Relaxed structures from a DFT study of an interstitial O2 molecule in amorphous In-Zn oxide (In:Zn = 1:3)

They can include metastable forms and reference structures, such as a clean host or a free molecule. Learned potentials proposed many of the starting structures, and made any amorphous part.

A periodic cell (In18O83Zn54, net moment 2 μB), relaxed in r2SCAN:
155
Lattice="12.4634 0 0 0 12.4634 0 0 0 12.4634" pbc="T T T"
O 10.43 3.401 0
O 10.465 6.985 0.229
O 3.295 3.683 0.38
Zn 7.682 7.788 0.443
Zn 4.29 2.053 0.846
Zn 7.229 4.838 0.858
Zn 10.957 5.013 0.923
Zn 4.062 5.368 0.985
In 10.568 9.115 0.994
O 6.162 11.836 0.986
O 0.658 1.97 1.102
Zn 9.008 2.773 1.248
O 4.81 8.782 1.244
Zn 9.973 12.126 1.223
Zn 1.557 3.897 1.289
Zn 2.832 8.175 1.259
Zn 0.747 10.466 1.267
O 0.139 8.459 1.397
O 8.911 10.398 1.402
In 4.306 10.984 1.402
O 3.243 0.487 1.571
O 2.573 6.369 1.771
O 8.867 4.605 1.939
O 2.452 9.983 1.931
Zn 6.705 0.888 2.004
O 8.745 1.031 1.996
O 5.695 2.493 1.995
O 5.758 5.6 1.957
O 11.54 11.115 1.977
O 7.816 7.596 2.306
O 11.445 5.742 2.714
In 5.721 7.636 2.832
Zn 0.343 1.695 3.019
In 9.356 6.284 3.02
O 10.22 8.341 2.981
Zn 5.501 4.018 3.1
O 1.361 3.402 3.246
In 12.216 7.75 3.446
In 8.534 9.518 3.47
Zn 3.089 0.537 3.595
O 4.095 11.316 3.637
Zn 2.955 6.418 3.688
O 6.47 9.54 3.678
O 11.059 1.119 3.884
O 6.751 0.593 4.04
Zn 0.237 4.802 3.951
In 11.632 11.468 4.048
O 1.196 0.248 4.144
In 8.864 0.761 4.103
O 3.911 4.785 4.074
O 3.855 8.187 4.074
In 2.618 9.885 4.111
O 0.473 9.653 4.238
Zn 5.904 11.343 4.289
O 1.198 6.516 4.444
O 9.366 11.222 4.521
Zn 2.773 3.339 4.711
O 6.261 3.726 4.887
O 6.077 6.945 4.889
O 8.803 5.626 4.961
O 3.737 1.608 5.182
Zn 5.76 1.856 5.162
O 11.619 4.014 5.394
O 11.337 7.247 5.367
Zn 5.442 8.82 5.367
Zn 10.904 2.206 5.546
Zn 8.041 3.921 5.539
Zn 5.159 5.324 5.463
O 8.955 2.183 5.639
O 8.707 8.755 5.705
Zn 10.559 5.506 5.811
Zn 7.738 7.052 5.851
Zn 0.873 0.514 6.042
O 6.203 10.724 6.086
O 11.891 11.537 6.167
O 1.979 4.016 6.301
Zn 0.674 6.964 6.269
Zn 0.43 9.9 6.261
O 2.396 10.065 6.285
In 8.21 10.601 6.69
O 12.123 1.705 7.018
Zn 0.273 3.564 6.986
O 5.941 1.706 7.146
In 10.336 8.185 7.051
O 4.807 8.623 7.212
In 3.872 1.145 7.435
O 4.701 5.284 7.374
Zn 2.938 8.491 7.37
O 12.38 8.525 7.442
O 7.739 3.857 7.565
O 10.308 6.156 7.62
O 1.854 0.429 7.748
Zn 8.145 1.861 7.654
O 2.014 6.848 7.701
Zn 10.709 11.932 7.67
O 8.717 12.458 7.68
O 7.397 6.841 7.751
Zn 5.369 10.428 7.838
Zn 5.441 6.96 7.961
O 9.969 10.059 7.95
O 10.341 3.158 8.104
In 2.642 4.814 8.071
Zn 2.393 11.077 8.095
In 5.728 3.582 8.154
Zn 8.597 5.441 8.378
O 4.195 11.768 8.543
O 3.703 2.888 8.575
O 7.154 10.148 8.61
O 0.423 4.4 8.741
Zn 0.378 1.224 8.93
O 10.844 2.773 9.142
Zn 0.846 8.055 9.073
Zn 11.414 5.633 9.163
O 2.13 9.515 9.159
Zn 7.361 8.303 9.262
Zn 7.467 11.974 9.322
O 11.402 12.368 9.447
O 9.189 7.943 9.727
O 8.553 2.012 9.829
O 5.657 7.518 9.824
O 9.661 5.077 9.992
In 9.714 9.862 10.052
O 6.198 0.572 10.195
O 5.739 3.902 10.245
O 2.709 4.845 10.204
O 12.346 6.952 10.213
Zn 9.717 0.651 10.475
Zn 4.565 12.19 10.547
O 0.753 2.032 10.726
Zn 3.823 3.217 10.653
Zn 0.9 4.065 10.654
Zn 5.991 5.748 10.812
O 8.658 11.457 10.85
Zn 6.787 2.185 10.911
Zn 9.089 3.564 10.977
Zn 2.302 9.944 11.042
Zn 2.881 6.475 11.061
Zn 9.391 6.623 11.114
Zn 11.905 11.552 11.197
O 3.747 1.36 11.394
O 11.181 9.767 11.527
In 5.138 8.609 11.595
O 4.125 10.523 11.561
O 7.159 9.145 11.72
O 2.126 8.078 11.776
O 7.582 6.16 11.884
O 4.575 6.524 11.94
O 1.231 11.367 11.948
O 10.78 0.442 12.114
Zn 11.77 2.113 12.168
In 0.189 7.096 12.241
In 1.932 0.883 12.308
O 7.628 3.175 12.309
O 0.437 4.954 12.423
Zn 7.525 10.914 12.459

A periodic cell (In18O83Zn54, net moment 2 μB), relaxed in HSE06:
155
Lattice="12.4634 0 0 0 12.4634 0 0 0 12.4634" pbc="T T T"
Zn 7.518 10.898 0.003
O 10.47 6.991 0.227
O 3.305 3.687 0.388
Zn 7.667 7.779 0.449
Zn 4.273 2.053 0.868
Zn 7.247 4.836 0.868
Zn 10.954 5.022 0.924
Zn 4.076 5.373 0.999
In 10.578 9.111 0.996
O 6.161 11.812 1.021
O 0.675 1.972 1.095
Zn 9.014 2.773 1.242
Zn 2.841 8.166 1.246
Zn 9.979 12.121 1.233
Zn 1.565 3.911 1.282
O 4.815 8.772 1.253
Zn 0.753 10.457 1.265
O 0.133 8.45 1.392
O 8.928 10.381 1.387
In 4.304 10.975 1.404
O 3.241 0.471 1.567
O 2.579 6.364 1.769
O 8.886 4.61 1.942
O 2.46 9.974 1.928
Zn 6.71 0.879 2.022
O 8.752 1.034 2.011
O 5.686 2.475 2.016
O 5.77 5.602 1.97
O 11.552 11.118 1.979
O 7.821 7.588 2.31
O 11.432 5.752 2.722
In 5.738 7.642 2.841
Zn 0.35 1.705 3.015
In 9.352 6.286 3.021
O 10.216 8.338 2.974
Zn 5.509 4.016 3.106
O 1.353 3.417 3.247
In 12.208 7.754 3.437
In 8.549 9.528 3.456
Zn 3.087 0.511 3.608
O 4.094 11.296 3.639
Zn 2.951 6.414 3.681
O 6.498 9.535 3.669
O 11.064 1.129 3.883
Zn 0.225 4.813 3.954
In 11.633 11.482 4.037
O 1.191 0.26 4.144
O 6.767 0.58 4.059
In 8.873 0.754 4.107
O 3.915 4.788 4.078
O 3.864 8.184 4.067
In 2.624 9.865 4.096
O 0.483 9.656 4.212
Zn 5.915 11.327 4.278
O 1.193 6.533 4.43
O 9.402 11.225 4.459
Zn 2.771 3.349 4.714
O 6.26 3.725 4.894
O 6.082 6.955 4.894
O 8.8 5.629 4.956
O 3.741 1.606 5.191
Zn 5.765 1.852 5.167
O 11.618 4.035 5.413
O 11.339 7.254 5.352
Zn 5.432 8.815 5.369
Zn 10.905 2.225 5.535
Zn 8.039 3.916 5.547
Zn 5.164 5.329 5.463
O 8.954 2.173 5.635
O 8.719 8.774 5.71
Zn 10.549 5.525 5.812
Zn 7.746 7.063 5.853
Zn 0.849 0.517 6.044
O 6.205 10.696 6.076
Zn 0.44 9.913 6.225
O 11.877 11.534 6.154
O 1.992 4.017 6.315
Zn 0.682 6.97 6.255
O 2.4 10.066 6.267
In 8.181 10.565 6.735
O 12.114 1.717 7.02
Zn 0.286 3.563 6.988
In 10.356 8.204 7.011
O 5.939 1.72 7.16
O 4.788 8.623 7.215
In 3.866 1.167 7.426
O 4.7 5.292 7.378
Zn 2.924 8.503 7.382
O 12.387 8.538 7.407
Zn 8.106 1.836 7.643
O 7.732 3.865 7.568
O 10.299 6.197 7.616
O 1.862 0.437 7.733
O 2.009 6.852 7.7
Zn 10.695 11.905 7.672
O 8.701 12.426 7.67
O 7.392 6.863 7.753
Zn 5.351 10.429 7.822
Zn 5.444 6.973 7.963
O 9.961 10.031 7.971
O 10.325 3.163 8.131
In 5.726 3.6 8.145
In 2.643 4.827 8.069
Zn 2.415 11.087 8.069
Zn 8.593 5.462 8.372
O 4.202 11.796 8.527
O 3.712 2.898 8.559
O 7.123 10.142 8.614
O 0.415 4.428 8.737
Zn 0.391 1.195 8.931
O 10.857 2.784 9.125
Zn 0.829 8.075 9.052
Zn 11.407 5.662 9.156
O 2.113 9.539 9.15
Zn 7.343 8.31 9.293
Zn 7.469 11.944 9.347
O 11.405 12.356 9.441
O 8.561 2.002 9.818
O 5.636 7.514 9.836
O 9.153 7.951 9.787
O 9.656 5.073 9.984
In 9.746 9.838 10.067
O 5.742 3.898 10.232
O 2.708 4.838 10.192
O 12.324 6.991 10.207
O 6.224 0.528 10.266
Zn 9.711 0.627 10.472
Zn 4.559 12.193 10.546
Zn 3.826 3.211 10.64
Zn 0.901 4.059 10.64
O 0.752 2.027 10.724
Zn 5.984 5.75 10.819
O 8.68 11.421 10.847
Zn 6.8 2.188 10.89
Zn 9.09 3.559 10.98
Zn 2.299 9.939 11.04
Zn 2.882 6.459 11.071
Zn 9.384 6.601 11.126
Zn 11.903 11.561 11.208
O 3.731 1.359 11.391
O 11.195 9.769 11.538
In 5.126 8.604 11.605
O 4.121 10.506 11.561
O 7.126 9.137 11.738
O 2.114 8.068 11.768
O 7.576 6.152 11.892
O 4.571 6.528 11.946
O 1.235 11.378 11.948
O 10.772 0.446 12.116
Zn 11.775 2.107 12.176
In 0.177 7.105 12.225
In 1.935 0.881 12.311
O 7.632 3.17 12.311
O 0.437 4.974 12.411
O 10.439 3.402 12.461

A periodic cell (In18O83Zn54, charge -1, net moment 1 μB), relaxed in r2SCAN:
155
Lattice="12.4634 0 0 0 12.4634 0 0 0 12.4634" pbc="T T T"
O 10.432 3.398 0.002
O 10.44 6.991 0.228
O 3.297 3.683 0.388
Zn 7.683 7.831 0.446
Zn 4.298 2.044 0.828
Zn 7.236 4.86 0.85
Zn 10.937 5.022 0.919
Zn 4.071 5.365 0.982
In 10.558 9.125 0.994
O 6.168 11.828 0.994
O 0.671 1.969 1.104
Zn 8.997 2.781 1.235
O 4.81 8.771 1.246
Zn 9.971 12.141 1.194
Zn 1.552 3.901 1.282
Zn 2.824 8.166 1.254
Zn 0.748 10.449 1.268
O 0.13 8.45 1.39
O 8.902 10.413 1.392
In 4.311 10.973 1.396
O 3.247 0.471 1.557
O 2.59 6.364 1.782
O 8.878 4.622 1.929
O 2.454 9.971 1.932
Zn 6.699 0.886 2.006
O 8.74 1.039 1.99
O 5.686 2.489 1.993
O 5.759 5.596 1.967
O 11.533 11.107 1.959
O 7.81 7.608 2.308
O 11.438 5.751 2.712
In 5.715 7.633 2.842
Zn 0.343 1.693 3.01
In 9.351 6.297 3.025
O 10.213 8.356 2.982
Zn 5.476 4.009 3.102
O 1.343 3.412 3.239
In 12.21 7.744 3.439
In 8.524 9.533 3.47
Zn 3.08 0.538 3.564
O 4.095 11.312 3.63
Zn 2.958 6.421 3.698
O 6.459 9.541 3.685
O 11.056 1.114 3.848
O 6.744 0.602 4.039
Zn 0.225 4.807 3.957
In 11.63 11.467 4.027
O 1.183 0.215 4.113
In 8.857 0.782 4.105
O 3.897 4.783 4.096
O 3.856 8.189 4.085
In 2.62 9.886 4.11
O 0.476 9.64 4.22
Zn 5.899 11.35 4.294
O 1.196 6.516 4.443
O 9.354 11.24 4.521
Zn 2.732 3.348 4.726
O 6.248 3.711 4.878
O 6.067 6.94 4.897
O 8.783 5.631 4.957
O 3.678 1.609 5.128
Zn 5.713 1.842 5.167
O 11.618 4.032 5.398
O 11.322 7.237 5.358
Zn 5.45 8.826 5.383
Zn 10.928 2.219 5.504
Zn 8.022 3.913 5.539
Zn 5.163 5.307 5.479
O 8.99 2.218 5.615
O 8.697 8.776 5.696
Zn 10.532 5.497 5.824
Zn 7.736 7.069 5.848
Zn 0.88 0.491 6.017
O 6.214 10.738 6.089
O 11.898 11.504 6.133
Zn 0.433 9.873 6.243
O 1.923 3.953 6.334
Zn 0.665 6.949 6.268
O 2.396 10.063 6.284
In 8.227 10.649 6.691
O 12.111 1.656 6.959
In 10.325 8.186 7.043
O 5.777 1.678 7.115
Zn 0.181 3.546 7.059
O 4.825 8.638 7.23
In 3.776 1.158 7.437
O 4.713 5.256 7.389
Zn 2.953 8.497 7.378
O 12.375 8.507 7.43
O 7.732 3.871 7.558
O 10.286 6.165 7.622
Zn 10.748 11.937 7.643
O 8.785 0.059 7.679
O 2.03 6.847 7.682
O 7.395 6.874 7.747
O 1.807 0.412 7.756
Zn 8.595 2.046 7.804
Zn 5.382 10.471 7.847
O 9.974 10.066 7.923
Zn 5.437 6.947 7.962
In 2.634 4.8 8.068
Zn 2.358 11.067 8.113
O 10.431 3.037 8.232
In 5.734 3.51 8.151
Zn 8.576 5.452 8.374
O 3.666 2.89 8.609
O 7.174 10.217 8.611
O 4.157 11.759 8.561
O 0.468 4.456 8.743
Zn 0.291 1.278 8.94
Zn 0.836 8.008 9.057
Zn 11.376 5.553 9.157
Zn 7.353 8.355 9.239
O 2.113 9.486 9.156
O 11.004 2.536 9.325
Zn 7.526 12.087 9.299
O 11.455 12.262 9.438
O 9.175 7.986 9.729
O 5.669 7.529 9.821
O 8.481 1.994 9.864
O 9.623 5.087 9.997
In 9.73 9.905 10.031
O 5.734 3.898 10.238
O 2.71 4.852 10.216
O 12.292 6.938 10.192
O 6.206 0.527 10.278
Zn 9.821 0.717 10.41
Zn 4.551 12.176 10.537
Zn 0.894 4.057 10.643
Zn 3.809 3.217 10.651
O 0.812 2.021 10.757
Zn 5.992 5.746 10.799
O 8.704 11.508 10.836
Zn 6.756 2.183 10.942
Zn 9.126 3.524 10.944
Zn 2.299 9.927 11.035
Zn 2.87 6.471 11.075
Zn 9.368 6.648 11.099
Zn 11.921 11.53 11.214
O 3.761 1.358 11.402
O 11.183 9.747 11.527
In 5.146 8.606 11.594
O 4.116 10.506 11.567
O 7.154 9.18 11.716
O 2.104 8.068 11.779
O 7.562 6.199 11.89
O 4.576 6.525 11.934
O 1.247 11.349 11.96
O 10.816 0.454 12.103
Zn 11.794 2.135 12.156
In 0.152 7.104 12.212
In 1.937 0.874 12.303
O 7.628 3.2 12.306
O 0.428 4.961 12.42
Zn 7.535 10.967 12.407

A periodic cell (In18O83Zn54, charge -1, net moment 1 μB), relaxed in HSE06:
155
Lattice="12.4634 0 0 0 12.4634 0 0 0 12.4634" pbc="T T T"
O 10.443 3.397 -0.001
O 10.444 6.999 0.225
O 3.304 3.69 0.397
Zn 7.667 7.823 0.452
Zn 4.279 2.047 0.848
Zn 7.253 4.857 0.859
Zn 10.935 5.028 0.921
Zn 4.084 5.371 0.997
In 10.568 9.123 0.996
O 6.167 11.805 1.032
O 0.688 1.969 1.099
Zn 9.002 2.781 1.225
Zn 2.834 8.16 1.243
Zn 9.975 12.136 1.206
Zn 1.557 3.912 1.277
O 4.816 8.76 1.255
Zn 0.754 10.443 1.267
O 0.123 8.443 1.386
O 8.917 10.396 1.378
In 4.31 10.965 1.398
O 3.247 0.459 1.553
O 2.596 6.362 1.78
O 8.894 4.626 1.933
O 2.463 9.964 1.929
Zn 6.703 0.879 2.025
O 8.746 1.042 2.004
O 5.682 2.478 2.002
O 5.771 5.599 1.981
O 11.543 11.107 1.965
O 7.814 7.6 2.313
O 11.425 5.763 2.718
In 5.731 7.638 2.851
Zn 0.349 1.702 3.006
In 9.348 6.298 3.026
O 10.209 8.354 2.976
Zn 5.485 4.006 3.107
O 1.333 3.425 3.24
In 12.201 7.751 3.432
In 8.538 9.543 3.457
Zn 3.081 0.517 3.576
O 4.095 11.296 3.633
Zn 2.953 6.417 3.692
O 6.486 9.537 3.679
O 11.061 1.122 3.848
Zn 0.214 4.819 3.959
In 11.633 11.481 4.019
O 1.18 0.222 4.107
O 6.756 0.593 4.059
In 8.865 0.775 4.107
O 3.902 4.786 4.098
O 3.864 8.188 4.08
In 2.627 9.869 4.097
O 0.488 9.643 4.198
Zn 5.91 11.337 4.285
O 1.19 6.536 4.427
O 9.382 11.242 4.467
Zn 2.729 3.36 4.732
O 6.246 3.711 4.887
O 6.072 6.951 4.903
O 8.78 5.635 4.951
O 3.677 1.613 5.136
Zn 5.717 1.84 5.178
O 11.326 7.245 5.344
O 11.609 4.053 5.405
Zn 5.442 8.823 5.383
Zn 10.93 2.234 5.5
Zn 8.021 3.907 5.54
Zn 5.166 5.313 5.476
O 8.99 2.209 5.606
O 8.708 8.793 5.706
Zn 10.523 5.517 5.821
Zn 7.742 7.078 5.851
Zn 0.873 0.489 6.014
O 6.219 10.716 6.082
O 11.887 11.503 6.122
Zn 0.444 9.885 6.211
O 1.922 3.996 6.332
Zn 0.676 6.952 6.254
O 2.401 10.065 6.268
In 8.204 10.62 6.731
O 12.13 1.673 6.943
In 10.346 8.203 7.005
O 5.768 1.696 7.131
Zn 0.187 3.557 7.052
O 4.808 8.638 7.232
In 3.775 1.176 7.435
O 4.708 5.266 7.39
Zn 2.94 8.51 7.388
O 12.383 8.519 7.397
O 7.722 3.872 7.559
O 10.281 6.203 7.615
Zn 10.739 11.905 7.648
O 8.773 0.028 7.673
O 1.823 0.419 7.741
O 2.026 6.854 7.684
Zn 8.57 2.031 7.803
O 7.392 6.885 7.751
Zn 5.369 10.468 7.834
O 9.966 10.038 7.945
Zn 5.441 6.958 7.963
In 5.723 3.532 8.139
In 2.627 4.813 8.067
Zn 2.382 11.077 8.095
O 10.418 3.018 8.227
Zn 8.578 5.461 8.364
O 3.662 2.905 8.589
O 7.149 10.208 8.615
O 4.169 11.782 8.555
O 0.452 4.471 8.741
Zn 0.297 1.267 8.933
Zn 0.823 8.029 9.037
Zn 11.369 5.586 9.152
O 2.1 9.509 9.153
O 10.992 2.531 9.29
Zn 7.338 8.355 9.265
Zn 7.526 12.056 9.326
O 11.46 12.257 9.432
O 5.65 7.524 9.831
O 9.141 7.991 9.788
O 8.489 1.973 9.861
O 9.62 5.084 9.988
In 9.757 9.877 10.048
O 5.733 3.891 10.223
O 2.703 4.847 10.204
O 12.281 6.971 10.188
O 6.238 0.479 10.362
Zn 9.819 0.686 10.409
Zn 4.551 12.179 10.54
Zn 3.807 3.212 10.636
Zn 0.891 4.052 10.633
O 0.809 2.019 10.758
Zn 5.983 5.744 10.806
O 8.725 11.47 10.834
Zn 6.767 2.184 10.926
Zn 9.136 3.514 10.938
Zn 2.295 9.922 11.038
Zn 2.865 6.452 11.092
Zn 9.357 6.624 11.112
Zn 11.922 11.537 11.22
O 3.748 1.359 11.399
O 11.198 9.749 11.537
In 5.135 8.598 11.604
O 4.113 10.488 11.569
O 7.12 9.173 11.735
O 2.091 8.059 11.774
O 7.552 6.192 11.9
O 4.57 6.527 11.939
O 1.25 11.361 11.961
O 10.809 0.452 12.105
Zn 11.797 2.123 12.167
In 0.139 7.113 12.2
In 1.94 0.875 12.302
O 7.636 3.199 12.302
O 0.427 4.982 12.412
Zn 7.524 10.954 12.412

A periodic cell (In18O83Zn54, charge -2), relaxed in r2SCAN:
155
Lattice="12.4634 0 0 0 12.4634 0 0 0 12.4634" pbc="T T T"
O 10.59 3.394 0.153
O 0.463 5.182 0.183
O 10.436 7.039 0.187
O 3.306 3.722 0.307
Zn 7.671 7.811 0.476
Zn 4.337 2.069 0.764
Zn 7.266 4.802 0.81
Zn 4.078 5.395 0.944
O 0.758 1.98 1.017
Zn 11.001 5.087 0.959
In 10.55 9.154 1.014
O 6.192 11.817 0.976
Zn 9.089 2.783 1.244
O 4.828 8.75 1.217
Zn 9.952 12.148 1.236
Zn 1.568 3.876 1.258
Zn 2.835 8.144 1.251
Zn 0.755 10.355 1.356
O 8.886 10.411 1.421
In 4.348 10.932 1.387
O 0.124 8.424 1.481
O 3.345 0.46 1.564
Zn 6.677 0.924 1.937
O 5.757 2.59 1.853
O 5.763 5.58 1.934
O 2.691 6.378 1.875
O 8.699 1.052 1.975
O 8.852 4.614 1.958
O 2.497 9.924 1.974
O 11.515 11.064 1.967
O 7.782 7.594 2.335
O 11.4 5.757 2.779
In 5.677 7.595 2.842
Zn 0.311 1.641 2.89
O 10.2 8.343 2.989
Zn 5.438 4.014 3.081
In 9.313 6.284 3.055
O 1.315 3.368 3.219
Zn 3.035 0.469 3.522
In 12.196 7.692 3.523
In 8.489 9.485 3.48
O 4.082 11.272 3.621
O 11.005 1.046 3.71
O 6.417 9.525 3.671
Zn 2.927 6.404 3.794
Zn 0.204 4.766 3.922
O 6.685 0.621 3.969
In 11.597 11.394 4.016
O 1.123 0.194 4.054
In 8.791 0.739 4.07
O 3.859 8.151 4.135
In 2.628 9.845 4.127
O 3.843 4.728 4.161
O 0.493 9.57 4.228
Zn 5.88 11.359 4.255
O 9.296 11.216 4.525
O 1.173 6.402 4.583
Zn 2.667 3.272 4.692
O 6.235 3.688 4.828
O 6.067 6.896 4.886
O 3.673 1.565 4.98
O 8.77 5.573 4.968
Zn 5.66 1.826 5.131
Zn 10.877 2.207 5.294
O 11.635 3.954 5.364
O 11.264 7.207 5.374
Zn 5.502 8.82 5.373
Zn 7.99 3.874 5.52
Zn 5.176 5.267 5.483
O 8.944 2.18 5.584
O 8.623 8.725 5.653
Zn 10.548 5.428 5.811
Zn 7.723 6.998 5.875
Zn 0.741 0.42 5.957
O 6.214 10.803 6.048
O 11.883 11.346 6.085
Zn 0.409 9.71 6.268
O 2.361 10.085 6.277
Zn 0.577 6.652 6.475
O 2.079 3.213 6.557
In 8.205 10.617 6.647
O 11.767 1.442 6.84
In 10.287 8.155 7.026
O 5.551 1.752 7.058
Zn 0.132 3.313 7.077
O 4.893 8.695 7.206
In 3.479 1.427 7.297
Zn 3.015 8.562 7.296
O 4.704 5.221 7.383
O 10.11 6.133 7.55
O 12.371 8.353 7.495
Zn 10.704 12.057 7.498
O 8.72 0.045 7.63
O 7.729 3.773 7.565
O 1.669 0.368 7.678
Zn 8.563 1.975 7.75
O 0.381 5.133 7.765
O 2.306 6.896 7.752
O 7.334 6.855 7.77
O 9.957 10.066 7.781
Zn 5.338 10.595 7.784
In 2.593 4.765 7.975
Zn 5.376 6.965 7.965
Zn 2.379 11.085 8.106
In 5.694 3.475 8.201
Zn 8.469 5.413 8.385
O 4.114 11.878 8.512
O 7.11 10.219 8.557
O 3.636 2.944 8.756
O 11.835 2.76 8.927
Zn 0.25 1.001 8.967
Zn 11.32 5.511 8.989
Zn 0.991 7.87 9.032
O 2.097 9.504 9.158
Zn 7.408 8.411 9.25
Zn 7.52 11.994 9.285
O 11.217 11.985 9.435
O 9.263 8.122 9.705
O 8.848 2.092 9.755
O 5.702 7.563 9.805
In 10.004 10.036 9.926
O 9.593 5.166 9.952
O 6.303 0.703 10.111
O 2.525 4.904 10.14
O 11.808 3.49 10.217
O 0.038 6.665 10.193
O 5.757 3.94 10.262
Zn 4.616 12.323 10.414
Zn 9.771 0.601 10.482
Zn 3.752 3.292 10.714
O 0.689 1.037 10.83
Zn 6.972 2.284 10.837
Zn 0.724 4.705 10.769
Zn 6.039 5.79 10.775
O 8.674 11.424 10.817
Zn 9.487 3.55 10.947
Zn 2.903 6.532 10.964
Zn 9.347 6.733 11.045
Zn 2.359 9.94 11.015
Zn 12.078 11.658 11.291
O 3.798 1.372 11.417
O 4.189 10.563 11.512
In 5.156 8.638 11.559
O 11.314 9.732 11.559
O 7.161 9.144 11.729
O 2.114 8.079 11.776
O 7.583 6.206 11.893
O 4.561 6.53 11.874
Zn 11.889 2.105 11.992
O 1.326 11.157 12.128
O 10.762 0.448 12.153
O 7.831 3.219 12.216
In 0.109 7.296 12.186
In 2.033 0.691 12.36
Zn 7.559 10.922 12.409

A periodic cell (In18O83Zn54, charge -2), relaxed in HSE06:
155
Lattice="12.4634 0 0 0 12.4634 0 0 0 12.4634" pbc="T T T"
O 10.591 3.384 0.141
O 0.447 5.172 0.186
O 10.445 7.052 0.182
O 3.314 3.728 0.314
Zn 7.673 7.8 0.486
Zn 4.31 2.061 0.781
Zn 7.295 4.816 0.81
Zn 4.091 5.404 0.949
O 0.774 1.973 1.017
Zn 10.971 5.082 0.968
In 10.561 9.156 1.011
O 6.184 11.8 1
Zn 9.086 2.776 1.226
Zn 2.86 8.139 1.238
O 4.842 8.74 1.226
Zn 1.572 3.876 1.257
Zn 9.961 12.146 1.252
Zn 0.764 10.34 1.356
O 8.902 10.401 1.422
In 4.345 10.921 1.388
O 0.115 8.419 1.478
O 3.333 0.435 1.56
O 5.734 2.559 1.875
O 8.896 4.634 1.939
O 5.778 5.582 1.938
O 2.686 6.375 1.859
Zn 6.678 0.909 1.961
O 8.701 1.053 1.994
O 2.508 9.912 1.976
O 11.526 11.061 1.979
O 7.791 7.584 2.345
O 11.393 5.773 2.784
In 5.696 7.599 2.85
Zn 0.314 1.647 2.892
O 10.198 8.345 2.98
Zn 5.449 4.012 3.077
In 9.318 6.29 3.063
O 1.299 3.382 3.221
Zn 3.032 0.444 3.531
In 12.188 7.701 3.52
In 8.504 9.49 3.478
O 4.082 11.253 3.625
O 11.004 1.047 3.713
O 6.442 9.517 3.666
Zn 2.917 6.401 3.775
Zn 0.188 4.779 3.929
O 6.695 0.608 3.993
In 11.607 11.408 4.011
O 1.116 0.2 4.055
In 8.793 0.728 4.077
O 3.87 8.143 4.119
In 2.639 9.821 4.122
O 3.845 4.734 4.152
O 0.508 9.569 4.211
Zn 5.886 11.342 4.252
O 9.305 11.215 4.508
O 1.167 6.419 4.574
Zn 2.667 3.282 4.683
O 6.231 3.688 4.829
O 6.073 6.901 4.889
O 3.661 1.571 4.974
O 8.771 5.569 4.961
Zn 5.651 1.825 5.132
Zn 10.871 2.212 5.297
O 11.623 3.963 5.371
O 11.262 7.219 5.361
Zn 5.5 8.812 5.373
Zn 7.984 3.866 5.518
Zn 5.171 5.271 5.474
O 8.941 2.173 5.572
O 8.635 8.731 5.659
Zn 10.545 5.448 5.81
Zn 7.731 7.002 5.875
Zn 0.727 0.418 5.962
O 6.226 10.774 6.042
O 11.875 11.34 6.072
Zn 0.424 9.717 6.244
O 2.369 10.079 6.266
Zn 0.588 6.659 6.471
O 2.087 3.24 6.559
In 8.199 10.602 6.662
O 11.765 1.447 6.837
In 10.304 8.173 7
O 5.516 1.777 7.061
Zn 0.133 3.322 7.074
O 4.878 8.69 7.205
In 3.455 1.474 7.282
Zn 3.005 8.577 7.337
O 4.694 5.227 7.377
O 10.108 6.168 7.544
O 12.376 8.359 7.47
Zn 10.697 12.045 7.497
O 8.71 0.032 7.619
O 7.718 3.767 7.565
O 1.684 0.386 7.669
Zn 8.557 1.967 7.753
O 0.379 5.144 7.762
O 7.33 6.849 7.769
O 2.304 6.898 7.772
O 9.951 10.054 7.791
Zn 5.339 10.584 7.774
In 2.586 4.779 7.984
Zn 5.377 6.97 7.965
Zn 2.4 11.1 8.089
In 5.678 3.495 8.189
Zn 8.478 5.41 8.369
O 4.126 11.868 8.518
O 7.109 10.216 8.553
O 3.627 2.965 8.751
O 11.876 2.769 8.94
Zn 0.25 0.994 8.974
Zn 11.318 5.539 8.981
Zn 0.968 7.882 9.028
Zn 7.405 8.403 9.239
O 2.08 9.521 9.152
Zn 7.514 11.986 9.29
O 11.214 11.985 9.427
O 9.247 8.138 9.731
O 8.853 2.084 9.754
O 5.696 7.568 9.811
O 9.598 5.166 9.942
In 9.991 10.036 9.933
O 6.311 0.694 10.135
O 2.516 4.907 10.14
O 11.826 3.479 10.195
O 5.762 3.947 10.241
O 0.032 6.676 10.207
Zn 4.613 12.336 10.407
Zn 9.77 0.585 10.483
Zn 3.747 3.288 10.712
O 0.686 1.017 10.839
Zn 6.978 2.301 10.816
Zn 0.713 4.717 10.766
Zn 6.04 5.798 10.777
O 8.668 11.417 10.815
Zn 9.495 3.549 10.938
Zn 2.912 6.528 10.968
Zn 9.357 6.731 11.041
Zn 2.356 9.928 11.018
Zn 12.068 11.659 11.298
O 3.777 1.369 11.42
O 4.186 10.537 11.523
In 5.167 8.638 11.568
O 11.288 9.758 11.562
O 2.1 8.066 11.774
O 7.152 9.139 11.756
O 7.589 6.208 11.889
O 4.565 6.542 11.876
Zn 11.894 2.091 12.005
O 1.324 11.152 12.13
O 10.751 0.449 12.16
O 7.828 3.222 12.216
In 0.117 7.265 12.211
In 2.027 0.675 12.36
Zn 7.558 10.91 12.426
